Relaxed structures: Cu6Sn5 with Pd on 4 of 12 Cu sites and Al on 5 of 10 Sn sites

The cell and atoms relaxed within their starting symmetry. The learned potential PET-MAD chose the sites of any additives.

The crystal (Al5Cu8Pd4Sn5), relaxed in r2SCAN:
22
Lattice="6.5802 0.1525 0.1434 2.7239 5.9882 0.1233 1.4796 0.945 9.4295" pbc="T T T"
Cu 9.241 6.134 0.301
Al 5.171 4.687 0.588
Pd 2.045 1.21 0.958
Sn 8.153 4.007 1.634
Cu 4.017 2.769 1.905
Al 6.193 1.544 2.452
Cu 3.636 5.265 2.471
Pd 5.918 3.951 3.149
Sn 3.159 0.684 3.337
Cu 8.131 5.304 3.986
Al 3.709 3.816 4.474
Cu 7.278 0.642 4.756
Al 7.133 3.345 5.234
Pd 2.664 1.887 5.658
Sn 7.659 6.377 6.319
Cu 4.893 3.021 6.549
Sn 4.546 5.524 7.138
Cu 6.975 1.794 7.202
Pd 6.78 4.33 7.875
Sn 2.613 3.051 8.083
Cu 8.785 5.888 8.749
Al 5.762 2.394 9.269
